TiBrCl (Fddd)

This crystal was built from TiBrCl (P4/nmm; itself a randomly generated crystal) by rearranging the Cl and Br atoms into a pattern of space group Fddd.

We optimised the atoms and lattice with plane-wave PBE in VASP, keeping the symmetry. For comparison we relaxed it with the machine-learned potential PET-OMat-S.

Computing times, on virtual CPUs of a shared server
Method | k-points | One run
PBE (VASP) | 4×4×4 | 2.9 min on 4 CPUs
PET-OMat-S | n/a | under 1 s on 1 CPU
One run is the wall time to compute the 12-atom cell from scratch, at fixed geometry with those k-points, plus any analysis of its bands, orbitals and charges, which differs between methods.

The formation energy's elemental references include the Br2 molecule. Bulk TiBrCl (Fddd order) was computed with parallel spins. At its relaxed geometry under PBE, the lower of two antiparallel starts ends about 30 meV per magnetic atom higher, and no other order was tried.

Method | Band gap (eV) | Formation energy (eV/atom) | Spin moment per atom (μB) | Volume per atom (Å³)
PBE | 0.84 | −1.032 | 0.67 | 22.66
PET-OMat-S | n/a | −1.104 | n/a | 22.83

In PBE the valence edge is mainly Ti d; the conduction edge is mainly Ti d. Local-orbital LDA in the program SIESTA disagrees on the band gap, giving 0.40 eV.

At 0 K, PET-OMat-S finds a vibration that is very soft or unstable.

The crystal is orthorhombic (Fddd). Its primitive cell in POSCAR format:
TiBrCl
1.0
-4.6755 4.4908 0
-4.6755 -4.4908 0
4.6755 0 6.4739
Cl Br Ti
4 4 4
Direct
0.2468 0.7468 0.4936
0.2532 0.2532 0.5064
0.0032 0.5032 0.0064
0.4968 0.4968 0.9936
0.7534 0.2534 0.5068
0.7466 0.7466 0.4932
0.4966 0.9966 0.9932
0.0034 0.0034 0.0068
0.8835 0.8665 0.25
0.3665 0.3835 0.25
0.6165 0.1335 0.75
0.1335 0.6165 0.75

Ti has 4 Br at 2.82 to 2.86 and 4 Cl at 2.68 to 2.87 Å.